Relaxed structures from a DFT study of the aqueous cleavage of the Si-O bond of SiF3-OSiH3 (a cluster model of SiO2) by acid hydrolysis with H3O⁺; 3 further explicit waters

They can include metastable forms and fragments. Learned potentials proposed many of the starting structures.

The reactants' complex (3 F, 12 H, 5 O and 2 Si atoms, charge +1, singlet), relaxed in B3LYP-D4 in a continuum of water:
22
pbc="F F F"
F -0.651 1.992 -2.875
Si -1.482 1.161 -1.81
F -1.681 2.056 -0.518
F -2.941 1.035 -2.435
O -0.91 -0.276 -1.527
Si 0.012 -1.652 -1.433
O 1.131 1.695 -0.506
O 1.982 -1.565 1.962
O -1.923 -0.2 1.84
O 0.537 0.554 1.736
H -0.486 -2.438 -0.285
H 1.425 -1.265 -1.234
H -0.153 -2.401 -2.697
H 2.503 -1.733 1.159
H 1.94 1.331 -0.901
H 1.299 2.646 -0.413
H 2.635 -1.508 2.679
H 1.123 -0.28 1.827
H -2.55 0.505 1.609
H -2.139 -0.933 1.242
H 0.772 1.013 0.856
H -0.444 0.264 1.726

The products' complex (3 F, 12 H, 5 O and 2 Si atoms, charge +1, singlet), relaxed in B3LYP-D4 in a continuum of water:
22
pbc="F F F"
F -1.131 -1.976 -3.073
Si -0.482 -1.111 -1.913
F 0.365 -2.133 -1.045
F 0.55 -0.112 -2.588
O 1.124 0.786 0.474
Si 2.597 1.207 -0.193
O -2.024 -1.34 1.562
O 0.406 -1.055 2.082
O -1.214 2.005 -0.083
O -1.62 -0.376 -1.08
H 3.253 -0.052 -0.61
H 3.432 1.895 0.82
H 2.368 2.102 -1.349
H -2.339 -2.256 1.633
H -0.619 -1.222 1.877
H -2.096 -1.106 0.613
H 0.743 -0.329 1.433
H 0.892 -1.877 1.886
H 0.332 1.367 0.343
H -1.217 2.754 -0.703
H -1.523 0.567 -0.735
H -1.797 2.264 0.65

An intermediate (3 F, 12 H, 5 O and 2 Si atoms, charge +1, singlet), relaxed in B3LYP-D4 in a continuum of water:
22
pbc="F F F"
F -2.45 -0.957 1.533
Si -1.78 -1.174 0.073
F -2.638 -0.893 -1.273
F -2.17 -2.793 0.063
O -0.167 -1.371 -0.042
Si 0.944 -2.596 -0.122
O 0.294 1.415 1.966
O -1.53 0.707 0.102
O 1.853 1.448 -0.07
O 0.074 1.526 -1.914
H 0.859 -3.444 1.091
H 0.709 -3.422 -1.329
H 2.278 -1.96 -0.198
H 1.296 1.47 0.795
H 0.496 0.728 2.625
H 0.201 2.245 2.463
H -0.971 1.014 0.865
H -1.067 1.055 -0.707
H 1.201 1.516 -0.862
H 2.444 2.223 -0.082
H 0.198 0.88 -2.63
H -0.074 2.383 -2.347

An intermediate (3 F, 12 H, 5 O and 2 Si atoms, charge +1, singlet), relaxed in B3LYP-D4 in a continuum of water:
22
pbc="F F F"
F 1.454 1.13 -2.398
Si 1.547 0.43 -0.852
F 1.65 -0.225 0.69
F 3.13 0.118 -1.102
O 0.416 -0.741 -1.286
Si -0.285 -1.042 -2.784
O -0.589 -1.988 0.729
O -0.107 2.035 2.049
O -1.509 -0.167 2.31
O 1.047 1.881 -0.153
H 0.757 -1.345 -3.788
H -1.119 0.101 -3.212
H -1.139 -2.231 -2.563
H -1.316 -2.556 0.413
H -0.17 -1.511 -0.08
H -0.984 -1.28 1.357
H -0.646 1.185 2.176
H 0.55 2.081 2.769
H -1.486 -0.483 3.232
H -2.447 0.021 2.127
H 0.407 1.979 1.126
H 0.84 2.607 -0.762

An intermediate (3 F, 12 H, 5 O and 2 Si atoms, charge +1, singlet), relaxed in B3LYP-D4 in a continuum of water:
22
pbc="F F F"
F -1.579 -2.948 -1.873
Si -0.964 -2.005 -0.65
F -0.034 -3.224 -0.107
F -2.425 -1.792 0.014
O -0.263 -1.003 0.723
Si 1.078 -1.33 1.717
O 1.37 0.948 -1.26
O -1.453 1.12 1.067
O 0.214 2.929 -0.143
O -0.362 -0.858 -1.696
H 2.235 -1.643 0.857
H 0.755 -2.45 2.622
H 1.288 -0.077 2.471
H 0.92 1.78 -0.848
H 1.786 1.204 -2.103
H 0.804 3.456 0.422
H -0.207 3.562 -0.75
H -1.61 1.312 2.006
H 0.657 0.226 -1.45
H -0.898 1.86 0.719
H -0.532 -1.008 -2.64
H -0.78 -0.061 0.899
